Relaxed point defects in Pd20Sb7 (R-3)

Each is one defect in a periodic cell, named by the atoms that it adds and removes. Nearby atoms may have rearranged, and its site needn't be the most stable one. Unless it was free, the lattice is the bulk crystal's, which may come from another functional.

One interstitial B atom (BPd20Sb7), relaxed in r2SCAN with the lattice free:
28
Lattice="0.0164 6.8671 -3.5851 6.0651 3.3861 -7.2802 -6.0669 3.3485 -7.3024" pbc="T T T"
Sb 0.831 11.175 -14.633
Pd 1.902 8.929 -13.844
Pd -1.756 11.376 -13.373
Pd 4.024 10.526 -12.84
Pd 1.582 6.397 -12.609
Pd -0.668 8.52 -12.518
Pd -3.083 9.593 -11.373
Sb -2.449 6.951 -11.146
Sb 1.672 8.719 -11.07
Pd -0.03 6.736 -10.299
Pd -4.888 7.372 -10.209
Pd 2.724 6.264 -9.736
Pd -0.532 9.508 -9.659
B -2.532 9.509 -9.333
Pd -4.688 4.704 -9.172
Pd 4.894 8.633 -9.057
Pd 0.924 4.296 -8.392
Pd -2.673 7.627 -8.437
Pd 1.962 8.744 -8.409
Pd 5.071 5.959 -7.902
Pd -0.007 6.948 -7.642
Sb 5.919 3.415 -7.34
Sb -1.603 4.967 -7.211
Sb 2.514 6.339 -7.093
Pd 3.177 3.85 -6.544
Pd 0.669 5.136 -5.462
Pd -2.047 4.43 -4.533
Sb -0.808 2.406 -3.291
